Relaxed point defects in HgRh2Se4 (Fd-3m)

Each is one defect in a periodic cell, named by the atoms that it adds and removes. Nearby atoms may have rearranged, and its site needn't be the most stable one. Unless it was free, the lattice is the bulk crystal's, which may come from another functional.

One Se vacancy (Hg8Rh16Se31, charge +1, atomic moments summing to 0.7 μB), loosely relaxed in r2SCAN+rVV10:
55
Lattice="0 0 10.6667 0 -10.6667 0 10.6667 0 0" pbc="T T T"
Rh 5.351 -10.665 0
Rh 7.991 -7.985 0.019
Rh 2.685 -2.683 0.013
Se 7.82 -10.467 0.198
Se 5.496 -8.186 0.189
Se 2.484 -5.172 0.195
Se 0.201 -2.85 0.194
Hg 1.26 -9.423 1.242
Hg 6.667 -4.021 1.357
Se 5.496 -10.477 2.479
Se 7.746 -8.185 2.48
Se 0.193 -5.168 2.48
Se 2.486 -2.907 2.473
Rh 7.991 -10.646 2.68
Rh 5.295 -8.002 2.663
Rh 2.667 -5.351 2.668
Rh 0.023 -2.676 2.678
Se 5.106 -5.559 2.846
Se 8.203 -2.466 2.862
Se 10.48 -0.186 2.889
Hg 9.285 -6.646 4.019
Hg 4.016 -1.367 4.02
Se 5.106 -7.818 5.107
Se 2.849 -5.56 5.107
Se 10.49 -2.479 5.156
Se 8.19 -0.183 5.155
Rh 0.006 -10.664 5.346
Rh 2.667 -7.999 5.313
Rh 5.323 -5.346 5.317
Rh 8.01 -2.663 5.337
Se 2.483 -10.472 5.493
Se 0.193 -8.184 5.498
Se 7.805 -5.136 5.529
Se 5.533 -2.867 5.53
Hg 6.666 -9.308 6.644
Hg 1.373 -4.019 6.647
Se 0.2 -10.473 7.814
Se 2.486 -8.191 7.758
Se 5.532 -5.135 7.797
Se 7.819 -2.853 7.812
Rh 2.684 -10.651 7.983
Rh 0.023 -7.989 7.99
Rh 8.009 -5.328 8.002
Rh 5.342 -2.661 8.004
Se 8.203 -7.803 8.199
Se 10.49 -5.511 8.185
Se 2.863 -2.47 8.194
Se 5.164 -0.181 8.182
Hg 4.016 -6.645 9.298
Hg 9.327 -1.328 9.338
Se 10.48 -7.775 10.48
Se 8.191 -5.51 10.482
Se 5.165 -2.483 10.485
Se 2.891 -0.196 10.469
Rh 0.007 -5.318 10.665

One Hg vacancy (Hg7Rh16Se32, charge -2), loosely relaxed in r2SCAN+rVV10:
55
Lattice="0 0 10.6667 0 -10.6667 0 10.6667 0 0" pbc="T T T"
Rh 2.665 -2.626 -0.001
Rh 5.294 -0.002 -0.001
Se 7.806 -10.476 0.185
Se 5.53 -8.191 0.186
Se 2.481 -5.137 0.187
Se 0.187 -2.865 0.187
Hg 6.676 -4.01 1.311
Se 5.532 -10.479 2.476
Se 7.813 -8.192 2.474
Se 0.191 -5.146 2.472
Se 2.478 -2.863 2.476
Rh 5.303 -7.998 2.666
Rh 2.673 -5.374 2.662
Rh 10.663 -2.636 2.666
Rh 8.043 -0.008 2.66
Se 2.797 -7.882 2.783
Se 5.138 -5.536 2.846
Se 8.2 -2.471 2.847
Se 10.553 -0.131 2.781
Hg 9.358 -6.692 3.973
Hg 3.963 -1.294 3.969
Se 5.142 -7.817 5.129
Se 2.855 -5.542 5.124
Se 10.488 -2.471 5.129
Se 8.205 -0.193 5.123
Rh 2.677 -8.004 5.291
Rh 5.334 -5.334 5.328
Rh 8.005 -2.672 5.329
Rh 0.002 -0.007 5.29
Se 2.478 -10.479 5.526
Se 0.194 -8.192 5.517
Se 7.818 -5.153 5.514
Se 5.519 -2.85 5.515
Hg 6.677 -9.354 6.655
Hg 1.353 -4.01 6.655
Se 0.187 -10.478 7.8
Se 2.479 -8.188 7.801
Se 5.517 -5.149 7.813
Se 7.818 -2.851 7.814
Rh 2.665 -10.665 8.037
Rh 10.664 -7.999 8.027
Rh 8.003 -5.335 7.996
Rh 5.333 -2.666 7.998
Se 8.2 -7.818 8.195
Se 10.486 -5.537 8.193
Se 2.849 -2.463 8.201
Se 5.131 -0.183 8.202
Hg 3.963 -6.696 9.37
Hg 9.363 -1.294 9.371
Se 10.55 -7.883 10.531
Se 8.208 -5.539 10.474
Se 5.13 -2.466 10.481
Se 2.783 -0.117 10.546
Rh 8.04 -8 10.659
Rh 0.006 -5.375 10.657

One Hg vacancy (Hg7Rh16Se32, charge -1, atomic moments summing to 0.8 μB), loosely relaxed in r2SCAN+rVV10:
55
Lattice="0 0 10.6667 0 -10.6667 0 10.6667 0 0" pbc="T T T"
Rh 0.013 -5.385 0.012
Se 7.803 -10.484 0.18
Se 5.53 -8.192 0.184
Se 2.488 -5.147 0.194
Se 0.192 -2.869 0.176
Hg 6.669 -4.007 1.31
Se 5.53 -10.48 2.47
Se 7.801 -8.185 2.477
Se 0.194 -5.141 2.484
Se 2.489 -2.857 2.469
Rh 0.012 -2.628 2.649
Rh 8.045 -10.665 2.653
Rh 5.29 -8 2.664
Rh 2.667 -5.372 2.671
Se 2.794 -7.882 2.783
Se 5.134 -5.536 2.849
Se 8.206 -2.468 2.839
Se 10.533 -0.133 2.786
Hg 9.332 -6.679 3.986
Hg 3.979 -1.302 3.98
Se 5.131 -7.815 5.128
Se 2.856 -5.533 5.133
Se 10.493 -2.461 5.12
Se 8.209 -0.183 5.121
Rh 0.013 -10.654 5.28
Rh 2.664 -7.995 5.292
Rh 5.335 -5.335 5.329
Rh 8.012 -2.663 5.322
Se 2.487 -10.472 5.518
Se 0.192 -8.182 5.523
Se 7.818 -5.145 5.52
Se 5.525 -2.852 5.515
Hg 6.667 -9.355 6.656
Hg 1.348 -4.006 6.661
Se 0.191 -10.489 7.796
Se 2.488 -8.196 7.808
Se 5.525 -5.149 7.812
Se 7.819 -2.858 7.807
Rh 0.01 -8.018 8.037
Rh 8.012 -5.344 8.002
Rh 5.335 -2.668 7.996
Rh 2.66 -0.004 8.035
Se 8.205 -7.826 8.194
Se 10.493 -5.546 8.204
Se 2.853 -2.467 8.198
Se 5.126 -0.187 8.199
Hg 3.979 -6.685 9.361
Hg 9.342 -1.309 9.357
Se 10.533 -7.878 10.531
Se 8.209 -5.543 10.481
Se 5.128 -2.464 10.477
Se 2.78 -0.118 10.547
Rh 8.045 -8.01 10.662
Rh 2.662 -2.631 10.662
Rh 5.289 0 10.663

One Rh vacancy (Hg8Rh15Se32, charge -3), relaxed in r2SCAN+rVV10:
55
Lattice="0 0 10.6667 0 -10.6667 0 10.6667 0 0" pbc="T T T"
Rh 8.002 -8.002 -0.001
Se 7.812 -10.476 0.187
Se 5.522 -8.189 0.205
Se 2.479 -5.141 0.207
Se 0.185 -2.854 0.182
Hg 6.546 -4.126 1.302
Hg 1.374 -9.307 1.356
Se 5.521 -10.459 2.476
Se 7.852 -8.159 2.504
Se 0.209 -5.137 2.475
Se 2.501 -2.811 2.497
Rh 8.002 -10.664 2.661
Rh 5.36 -7.973 2.691
Rh 2.691 -5.309 2.684
Rh 0 -2.662 2.661
Se 8.166 -2.501 2.807
Se 2.89 -7.78 2.885
Se 5.16 -5.489 2.945
Se 10.481 -0.184 2.851
Hg 9.359 -6.531 4.133
Hg 4.121 -1.304 4.123
Se 10.457 -2.477 5.136
Se 8.187 -0.209 5.138
Se 5.16 -7.719 5.175
Se 2.951 -5.506 5.157
Rh 7.975 -2.686 5.304
Rh 0 0.001 5.329
Rh 2.691 -7.978 5.356
Se 2.479 -10.456 5.522
Se 0.21 -8.189 5.526
Se 7.718 -5.158 5.504
Se 5.506 -2.947 5.487
Hg 6.545 -9.363 6.537
Hg 1.308 -4.135 6.529
Se 5.507 -5.177 7.714
Se 0.187 -10.483 7.808
Se 7.779 -2.887 7.775
Se 2.501 -8.164 7.854
Rh 10.665 -8.005 8.001
Rh 7.976 -5.357 7.977
Rh 5.31 -2.693 7.972
Rh 2.666 -0.002 7.998
Se 8.165 -7.855 8.162
Se 10.457 -5.53 8.187
Se 2.817 -2.507 8.155
Se 5.146 -0.207 8.186
Hg 9.294 -1.358 9.304
Hg 4.125 -6.538 9.363
Se 10.481 -7.812 10.479
Se 8.188 -5.525 10.454
Se 5.144 -2.478 10.457
Se 2.855 -0.19 10.472
Rh 0 -5.333 10.664
Rh 2.664 -2.664 10.659
Rh 5.333 -0.001 10.664

One interstitial Rh atom (Hg8Rh17Se32, charge +3), relaxed in r2SCAN+rVV10:
57
Lattice="0 0 10.6667 0 -10.6667 0 10.6667 0 0" pbc="T T T"
Rh 5.308 -10.654 0.035
Se 2.525 -5.182 0.149
Se 7.794 -10.488 0.203
Se 5.522 -8.185 0.184
Se 0.136 -2.857 0.189
Hg 1.291 -9.336 1.329
Rh 4.411 -4.001 1.329
Hg 7.127 -4.019 1.337
Se 5.516 -10.454 2.49
Se 7.807 -8.182 2.463
Se 0.137 -5.141 2.471
Se 2.539 -2.815 2.515
Rh 5.318 -7.99 2.64
Rh 7.991 -10.638 2.677
Rh 2.618 -5.353 2.694
Rh 10.654 -2.67 2.66
Se 2.826 -7.835 2.859
Se 5.183 -5.568 2.914
Se 8.22 -2.404 2.926
Se 10.475 -0.185 2.862
Hg 9.312 -6.676 4.037
Hg 4.032 -1.224 4.107
Se 5.121 -7.796 5.143
Se 10.475 -2.468 5.145
Se 2.824 -5.518 5.173
Se 8.179 -0.167 5.161
Rh 10.649 -10.662 5.334
Rh 2.641 -7.987 5.325
Rh 5.311 -5.296 5.344
Rh 7.991 -2.651 5.358
Se 2.443 -10.455 5.541
Se 0.168 -8.193 5.52
Se 7.796 -5.125 5.509
Se 5.516 -2.84 5.544
Hg 6.634 -9.343 6.654
Hg 1.292 -4.001 6.659
Se 0.168 -10.476 7.803
Se 2.441 -8.204 7.793
Se 5.521 -5.145 7.812
Se 7.807 -2.867 7.814
Rh 10.642 -8.006 7.99
Rh 7.991 -5.342 7.968
Rh 5.318 -2.689 8.009
Rh 2.641 -0.006 8.009
Se 8.174 -7.827 8.17
Se 10.474 -5.53 8.176
Se 2.827 -2.471 8.161
Se 5.121 -0.186 8.201
Hg 4.015 -6.755 9.243
Hg 9.311 -1.292 9.319
Se 8.23 -5.591 10.406
Se 5.181 -2.417 10.43
Se 10.476 -7.819 10.465
Se 2.822 -0.157 10.478
Rh 2.618 -2.637 10.643
Rh 7.993 -8.028 10.655
Rh 10.656 -5.332 10.663

One interstitial Rh atom (Hg8Rh17Se32, charge +1), relaxed in r2SCAN+rVV10:
57
Lattice="0 0 10.6667 0 -10.6667 0 10.6667 0 0" pbc="T T T"
Rh 5.319 -10.642 0.008
Se 7.799 -10.484 0.201
Se 5.521 -8.177 0.185
Se 2.49 -5.148 0.182
Se 0.144 -2.863 0.203
Hg 1.298 -9.346 1.323
Hg 7.11 -4.018 1.329
Rh 4.471 -3.949 1.381
Se 5.514 -10.476 2.472
Se 7.806 -8.17 2.464
Se 0.144 -5.128 2.466
Se 2.45 -2.828 2.502
Rh 5.321 -8.017 2.647
Rh 7.984 -10.628 2.681
Rh 2.637 -5.369 2.708
Rh 10.651 -2.638 2.694
Se 2.831 -7.849 2.864
Se 5.115 -5.586 2.925
Se 8.213 -2.407 2.924
Se 10.464 -0.168 2.873
Hg 9.319 -6.648 4.002
Hg 3.996 -1.308 4.023
Se 5.13 -7.819 5.149
Se 2.834 -5.533 5.186
Se 10.465 -2.456 5.164
Se 8.177 -0.167 5.163
Rh 10.652 -10.652 5.343
Rh 2.652 -8.007 5.335
Rh 5.318 -5.321 5.355
Rh 7.985 -2.649 5.369
Se 2.46 -10.475 5.521
Se 0.174 -8.183 5.517
Se 7.799 -5.129 5.513
Se 5.515 -2.857 5.521
Hg 6.653 -9.334 6.663
Hg 1.299 -4.007 6.652
Se 0.175 -10.479 7.812
Se 2.46 -8.195 7.801
Se 5.521 -5.146 7.82
Se 7.805 -2.865 7.827
Rh 2.652 -10.661 7.989
Rh 10.658 -8.008 7.988
Rh 7.994 -5.347 7.973
Rh 5.321 -2.685 7.981
Se 2.831 -2.466 8.148
Se 8.181 -7.828 8.167
Se 10.482 -5.536 8.172
Se 5.13 -0.182 8.177
Hg 3.975 -6.687 9.31
Hg 9.321 -1.328 9.349
Se 8.247 -5.584 10.413
Se 5.116 -2.405 10.411
Se 10.483 -7.825 10.46
Se 2.834 -0.145 10.463
Rh 7.995 -8.024 10.649
Rh 0.013 -5.349 10.646
Rh 2.637 -2.622 10.627

One interstitial Rh atom (Hg8Rh17Se32, charge +2, atomic moments summing to 0.9 μB), relaxed in r2SCAN+rVV10:
57
Lattice="0 0 10.6667 0 -10.6667 0 10.6667 0 0" pbc="T T T"
Rh 5.314 -10.645 0.02
Se 7.797 -10.487 0.201
Se 5.522 -8.181 0.186
Se 2.493 -5.165 0.165
Se 0.144 -2.858 0.199
Hg 1.293 -9.341 1.322
Rh 4.447 -3.985 1.345
Hg 7.122 -4.006 1.33
Se 5.519 -10.47 2.48
Se 7.804 -8.174 2.465
Se 0.143 -5.132 2.473
Se 2.495 -2.824 2.505
Rh 5.317 -8.012 2.644
Rh 7.993 -10.631 2.677
Rh 2.633 -5.363 2.699
Rh 10.649 -2.649 2.681
Se 2.827 -7.845 2.863
Se 5.142 -5.587 2.924
Se 8.218 -2.404 2.927
Se 10.474 -0.174 2.872
Hg 9.318 -6.663 4.018
Hg 4.012 -1.263 4.067
Se 5.128 -7.81 5.147
Se 2.829 -5.528 5.179
Se 10.474 -2.457 5.157
Se 8.176 -0.17 5.161
Rh 10.647 -10.653 5.342
Rh 2.651 -7.999 5.331
Rh 5.313 -5.31 5.352
Rh 7.994 -2.653 5.367
Se 2.449 -10.466 5.531
Se 0.175 -8.184 5.519
Se 7.797 -5.129 5.51
Se 5.52 -2.85 5.528
Hg 6.648 -9.338 6.659
Hg 1.293 -4.008 6.657
Se 0.175 -10.478 7.812
Se 2.45 -8.196 7.799
Se 5.522 -5.146 7.815
Se 7.803 -2.865 7.824
Rh 2.651 -10.664 7.998
Rh 10.649 -8.007 7.99
Rh 7.995 -5.343 7.969
Rh 5.315 -2.688 7.986
Se 8.175 -7.827 8.169
Se 10.479 -5.535 8.177
Se 2.826 -2.466 8.151
Se 5.128 -0.184 8.187
Hg 3.994 -6.718 9.28
Hg 9.319 -1.312 9.334
Se 8.227 -5.588 10.409
Se 5.142 -2.406 10.411
Se 10.478 -7.821 10.462
Se 2.829 -0.151 10.469
Rh 2.633 -2.632 10.634
Rh 7.994 -8.028 10.653
Rh 10.656 -5.339 10.658

Se in place of one Rh atom (Hg8Rh15Se33, charge +1), relaxed in r2SCAN+rVV10:
56
Lattice="0 0 10.6667 0 -10.6667 0 10.6667 0 0" pbc="T T T"
Rh 2.662 -2.662 -0.001
Se 7.809 -10.479 0.185
Se 5.528 -8.202 0.177
Se 2.463 -5.136 0.184
Se 0.185 -2.856 0.182
Hg 1.319 -9.353 1.31
Hg 6.721 -3.95 1.268
Se 5.528 -10.486 2.46
Se 7.801 -8.196 2.466
Se 0.183 -5.135 2.464
Se 2.471 -2.865 2.47
Rh 5.322 -8.017 2.646
Rh 2.648 -5.347 2.646
Se 5.12 -5.534 2.705
Rh 10.664 -2.663 2.657
Rh 8 -0.002 2.659
Se 2.836 -7.83 2.831
Se 8.191 -2.473 2.862
Se 10.478 -0.187 2.852
Hg 9.376 -6.713 3.95
Hg 3.942 -1.271 3.948
Se 5.12 -7.959 5.129
Se 2.693 -5.548 5.114
Se 10.479 -2.467 5.13
Se 8.198 -0.187 5.133
Rh 2.647 -8.017 5.313
Se 5.331 -5.334 5.33
Rh 8.014 -2.649 5.343
Rh 10.665 0 5.33
Se 2.464 -10.479 5.527
Se 0.182 -8.2 5.527
Se 7.97 -5.117 5.545
Se 5.541 -2.709 5.531
Hg 6.723 -9.395 6.714
Hg 1.284 -3.951 6.711
Se 0.184 -10.479 7.808
Se 2.47 -8.193 7.795
Se 7.826 -2.835 7.826
Rh 2.661 -10.663 8
Rh 10.664 -8.002 7.999
Rh 8.015 -5.317 8.014
Se 5.543 -5.132 7.955
Rh 5.341 -2.649 8.015
Se 8.192 -7.799 8.189
Se 10.48 -5.53 8.198
Se 2.861 -2.47 8.192
Se 5.134 -0.179 8.198
Hg 9.344 -1.313 9.35
Hg 3.94 -6.716 9.392
Se 10.478 -7.812 10.475
Se 8.197 -5.531 10.476
Se 5.134 -2.464 10.484
Se 2.851 -0.188 10.475
Rh 8 -8.005 10.659
Rh 10.663 -5.334 10.664
Rh 5.33 0 10.662

Se in place of one Rh atom (Hg8Rh15Se33, charge +3), relaxed in r2SCAN+rVV10:
56
Lattice="0 0 10.6667 0 -10.6667 0 10.6667 0 0" pbc="T T T"
Rh 2.659 -2.653 0.009
Se 7.805 -10.48 0.183
Se 5.532 -8.199 0.193
Se 2.463 -5.124 0.21
Se 0.185 -2.855 0.187
Hg 6.747 -3.932 1.231
Hg 1.305 -9.361 1.301
Se 5.533 -10.47 2.463
Se 7.81 -8.203 2.458
Se 0.196 -5.135 2.463
Se 2.471 -2.849 2.478
Rh 5.328 -7.986 2.678
Se 5.126 -5.523 2.728
Rh 2.679 -5.332 2.693
Rh 10.664 -2.666 2.661
Rh 8.004 -0.011 2.65
Se 2.838 -7.821 2.84
Se 8.191 -2.48 2.845
Se 10.477 -0.192 2.851
Hg 9.4 -6.743 3.919
Hg 3.915 -1.233 3.929
Se 5.127 -7.935 5.142
Se 2.726 -5.533 5.13
Se 10.465 -2.466 5.13
Se 8.199 -0.212 5.121
Rh 2.68 -7.972 5.328
Se 5.331 -5.333 5.33
Rh 7.983 -2.695 5.328
Rh 10.664 0 5.33
Se 2.463 -10.454 5.538
Se 0.197 -8.2 5.527
Se 7.938 -5.132 5.531
Se 5.535 -2.731 5.518
Hg 6.749 -9.433 6.732
Hg 1.259 -3.92 6.742
Se 0.184 -10.473 7.808
Se 2.472 -8.185 7.812
Se 7.823 -2.845 7.818
Se 5.536 -5.144 7.932
Rh 2.658 -10.654 8.008
Rh 10.665 -7.999 7.995
Rh 7.983 -5.334 7.968
Rh 5.333 -2.681 7.981
Se 8.192 -7.817 8.181
Se 10.465 -5.531 8.197
Se 2.852 -2.463 8.201
Se 5.129 -0.196 8.196
Hg 3.914 -6.734 9.429
Hg 9.357 -1.304 9.358
Se 10.477 -7.812 10.47
Se 8.199 -5.542 10.451
Se 5.13 -2.467 10.466
Se 2.857 -0.186 10.476
Rh 8.003 -8.013 10.649
Rh 10.665 -5.333 10.663
Rh 5.331 0 10.663

Se in place of one Rh atom (Hg8Rh15Se33, charge +2, atomic moments summing to 0.8 μB), relaxed in r2SCAN+rVV10:
56
Lattice="0 0 10.6667 0 -10.6667 0 10.6667 0 0" pbc="T T T"
Rh 2.659 -2.659 0.001
Se 7.808 -10.478 0.184
Se 5.53 -8.201 0.185
Se 2.464 -5.131 0.196
Se 0.184 -2.855 0.186
Hg 6.737 -3.938 1.249
Hg 1.313 -9.357 1.305
Se 5.53 -10.477 2.462
Se 7.807 -8.199 2.464
Se 0.189 -5.134 2.464
Se 2.472 -2.859 2.472
Rh 5.327 -8 2.663
Se 5.124 -5.527 2.716
Rh 2.663 -5.342 2.669
Rh -0.001 -2.663 2.661
Rh 8.002 -0.006 2.655
Se 2.839 -7.827 2.835
Se 8.193 -2.476 2.854
Se 10.477 -0.189 2.851
Hg 9.389 -6.73 3.934
Hg 3.926 -1.252 3.935
Se 5.125 -7.947 5.135
Se 2.71 -5.54 5.121
Se 10.471 -2.467 5.131
Se 8.198 -0.2 5.127
Rh 2.664 -7.992 5.32
Se 5.331 -5.334 5.33
Rh 7.996 -2.672 5.336
Rh 10.665 0 5.328
Se 2.464 -10.465 5.531
Se 0.19 -8.2 5.529
Se 7.953 -5.124 5.537
Se 5.536 -2.72 5.526
Hg 6.738 -9.415 6.726
Hg 1.273 -3.936 6.727
Se 0.183 -10.477 7.807
Se 2.471 -8.19 7.803
Se 7.824 -2.839 7.822
Se 5.537 -5.138 7.944
Rh 2.658 -10.66 8.003
Rh 10.665 -8.003 7.999
Rh 7.997 -5.324 7.989
Rh 5.337 -2.665 7.998
Se 8.192 -7.807 8.187
Se 10.472 -5.532 8.196
Se 2.857 -2.466 8.195
Se 5.13 -0.188 8.197
Hg 3.925 -6.729 9.411
Hg 9.349 -1.308 9.355
Se 10.477 -7.811 10.474
Se 8.198 -5.535 10.462
Se 5.131 -2.465 10.476
Se 2.854 -0.187 10.474
Rh 8.002 -8.007 10.657
Rh 10.664 -5.333 10.663
Rh 5.331 0 10.663

Hg in place of one Se atom (Hg9Rh16Se31, charge +2), relaxed in r2SCAN+rVV10:
56
Lattice="0 0 10.6667 0 -10.6667 0 10.6667 0 0" pbc="T T T"
Rh 5.324 -10.649 0.018
Rh 7.959 -7.97 0.033
Rh 10.656 -5.314 0.021
Rh 2.671 -2.695 0.016
Se 7.782 -10.452 0.214
Se 5.474 -8.17 0.203
Se 2.471 -5.174 0.21
Se 0.185 -2.855 0.21
Hg 0.997 -9.675 0.99
Hg 6.671 -3.981 1.351
Se 5.474 -10.463 2.497
Se 7.744 -8.173 2.494
Se 0.182 -5.162 2.503
Se 2.469 -2.88 2.481
Hg 2.552 -8.046 2.621
Rh 7.959 -10.634 2.697
Rh 5.296 -7.973 2.693
Rh 2.669 -5.325 2.697
Rh 0.005 -2.678 2.698
Se 5.129 -5.509 2.882
Se 8.183 -2.455 2.885
Se 10.425 -0.212 2.891
Hg 9.263 -6.62 4.046
Hg 4.004 -1.365 4.04
Se 5.13 -7.784 5.157
Se 2.85 -5.511 5.156
Se 10.477 -2.46 5.172
Se 8.174 -0.167 5.171
Rh 2.669 -7.97 5.341
Rh 5.323 -5.316 5.35
Rh 10.655 -10.644 5.352
Rh 8.003 -2.643 5.359
Se 2.471 -10.458 5.493
Se 0.182 -8.163 5.505
Se 7.799 -5.111 5.556
Se 5.531 -2.842 5.552
Hg 6.671 -9.315 6.685
Hg 1.333 -3.99 6.677
Se 0.185 -10.456 7.811
Se 2.469 -8.185 7.786
Se 5.53 -5.114 7.824
Se 7.818 -2.83 7.837
Rh 2.671 -10.65 7.972
Rh 0.005 -7.969 7.989
Rh 8.002 -5.308 8.024
Rh 5.341 -2.645 8.022
Se 8.183 -7.782 8.211
Se 10.476 -5.494 8.206
Se 2.86 -2.471 8.196
Se 5.147 -0.171 8.197
Hg 4.004 -6.626 9.302
Hg 9.328 -1.298 9.368
Se 2.864 -0.234 10.432
Se 10.425 -7.775 10.454
Se 8.174 -5.496 10.499
Se 5.147 -2.47 10.496

Rh in place of one Se atom (Hg8Rh17Se31, charge +1, atomic moments summing to 2 μB), relaxed in r2SCAN+rVV10:
56
Lattice="0 0 10.6667 0 -10.6667 0 10.6667 0 0" pbc="T T T"
Rh 7.977 -7.998 0.015
Rh 10.64 -5.345 0.001
Rh 2.638 -2.676 0.006
Se 7.786 -10.478 0.188
Se 5.49 -8.197 0.184
Se 2.452 -5.159 0.199
Se 0.159 -2.864 0.186
Hg 6.665 -3.99 1.315
Hg 1.399 -9.258 1.409
Se 5.489 -10.482 2.469
Se 7.793 -8.18 2.487
Se 0.16 -5.149 2.479
Se 2.464 -2.832 2.474
Rh 7.977 -10.651 2.668
Rh 5.285 -7.998 2.669
Rh 2.642 -5.336 2.68
Rh 10.656 -2.663 2.667
Se 10.458 -0.184 2.843
Rh 2.894 -7.732 2.934
Se 5.115 -5.524 2.852
Se 8.172 -2.468 2.857
Hg 9.295 -6.645 4.022
Hg 3.985 -1.32 4.017
Se 5.115 -7.814 5.142
Se 10.453 -2.471 5.138
Se 8.167 -0.188 5.139
Se 2.823 -5.515 5.151
Rh 2.642 -7.986 5.331
Rh 5.308 -5.338 5.328
Rh 7.973 -2.664 5.331
Rh 10.64 0.001 5.321
Se 2.452 -10.467 5.507
Se 0.16 -8.187 5.517
Se 7.784 -5.138 5.528
Se 5.498 -2.861 5.528
Hg 6.665 -9.351 6.676
Hg 1.292 -3.99 6.676
Se 0.16 -10.48 7.802
Se 2.463 -8.192 7.834
Se 5.499 -5.139 7.805
Se 7.79 -2.855 7.811
Rh 2.638 -10.66 7.99
Rh 10.655 -8 8.003
Rh 7.974 -5.335 8.002
Rh 5.309 -2.667 8
Se 8.172 -7.809 8.198
Se 10.453 -5.528 8.196
Se 2.829 -2.474 8.192
Se 5.114 -0.191 8.186
Hg 3.985 -6.65 9.346
Hg 9.311 -1.324 9.343
Se 10.458 -7.823 10.482
Se 8.167 -5.528 10.478
Se 5.113 -2.48 10.476
Se 2.819 -0.197 10.47
Rh 5.304 -0.009 10.657

Rh in place of one Se atom (Hg8Rh17Se31, charge +3), loosely relaxed in r2SCAN+rVV10:
56
Lattice="0 0 10.6667 0 -10.6667 0 10.6667 0 0" pbc="T T T"
Se 7.796 -10.538 0.129
Se 5.52 -8.266 0.12
Se 2.476 -5.176 0.111
Se 0.183 -2.892 0.146
Hg 6.703 -4.028 1.273
Hg 2.508 -8.327 2.339
Se 5.52 -10.546 2.401
Se 7.709 -8.278 2.388
Se 0.199 -5.108 2.38
Se 2.483 -2.848 2.432
Rh 5.252 -8.085 2.581
Rh 2.728 -5.283 2.568
Rh 8.027 -0.043 2.619
Rh 0.025 -2.646 2.654
Se 5.149 -5.598 2.785
Se 8.22 -2.491 2.815
Se 10.557 -0.14 2.757
Rh 0.919 -6.708 3.958
Hg 8.914 -6.713 3.955
Hg 4.042 -1.343 3.977
Se 5.148 -7.881 5.068
Se 2.74 -5.551 5.116
Se 10.468 -2.495 5.098
Se 8.199 -0.216 5.08
Rh 10.662 -0.042 5.245
Rh 5.317 -5.393 5.273
Rh 7.989 -2.686 5.298
Rh 2.728 -8.1 5.384
Se 2.475 -10.556 5.49
Se 7.745 -5.136 5.531
Se 5.504 -2.907 5.486
Se 0.199 -8.286 5.56
Hg 6.703 -9.393 6.638
Hg 1.298 -3.961 6.706
Se 0.183 -10.522 7.773
Se 2.483 -8.233 7.819
Se 5.505 -5.18 7.759
Se 7.801 -2.887 7.779
Rh 0.025 -8.014 8.023
Rh 7.989 -5.368 7.981
Rh 5.326 -2.707 7.959
Rh 2.666 -0.036 7.986
Se 5.123 -0.226 8.148
Se 8.22 -7.851 8.175
Se 10.469 -5.571 8.17
Se 2.862 -2.468 8.197
Hg 4.043 -6.689 9.323
Hg 9.358 -1.33 9.337
Se 5.122 -2.519 10.44
Se 10.557 -7.908 10.528
Se 8.199 -5.586 10.451
Se 2.777 -0.141 10.525
Rh 8.027 -8.048 10.624
Rh 10.663 -5.419 10.623
Rh 2.665 -2.68 10.629
Rh 5.274 -0.067 10.601

Rh in place of one Se atom (Hg8Rh17Se31, charge -1), relaxed in r2SCAN+rVV10:
56
Lattice="0 0 10.6667 0 -10.6667 0 10.6667 0 0" pbc="T T T"
Se 7.806 -10.48 0.186
Se 5.523 -8.195 0.191
Se 2.469 -5.155 0.205
Se 0.186 -2.861 0.183
Hg 6.657 -4.02 1.339
Hg 1.46 -9.207 1.456
Se 5.526 -10.474 2.462
Se 7.865 -8.19 2.467
Se 0.19 -5.142 2.475
Se 2.475 -2.794 2.458
Rh 8.007 -10.661 2.665
Rh 5.349 -8.009 2.657
Rh 2.655 -5.307 2.674
Rh 0.001 -2.664 2.664
Se 5.11 -5.553 2.834
Se 8.182 -2.48 2.847
Se 10.483 -0.188 2.834
Rh 2.934 -7.726 2.937
Hg 9.34 -6.666 3.998
Hg 3.983 -1.298 3.99
Se 5.111 -7.827 5.113
Se 2.827 -5.541 5.122
Se 10.473 -2.473 5.136
Se 8.18 -0.193 5.137
Rh 10.654 -10.664 5.317
Rh 5.313 -5.346 5.314
Rh 7.989 -2.676 5.322
Rh 2.655 -7.99 5.355
Se 2.468 -10.458 5.508
Se 0.191 -8.182 5.526
Se 7.797 -5.155 5.513
Se 5.508 -2.864 5.509
Hg 6.657 -9.324 6.644
Hg 1.333 -4.019 6.643
Se 0.187 -10.483 7.801
Se 5.508 -5.158 7.797
Se 7.809 -2.855 7.801
Se 2.476 -8.203 7.867
Rh 0.002 -8.003 8.005
Rh 7.989 -5.333 7.994
Rh 5.33 -2.68 7.989
Rh 2.665 -0.009 7.991
Se 8.184 -7.809 8.177
Se 10.472 -5.53 8.185
Se 2.85 -2.488 8.172
Se 5.139 -0.199 8.174
Hg 9.337 -1.322 9.341
Hg 3.982 -6.671 9.365
Se 10.479 -7.828 10.479
Se 8.182 -5.53 10.475
Se 5.14 -2.483 10.469
Se 2.831 -0.196 10.467
Rh 5.319 -0.006 10.649
Rh 8.003 -8.003 10.661
Rh 10.657 -5.345 10.658
Rh 2.665 -2.672 10.65
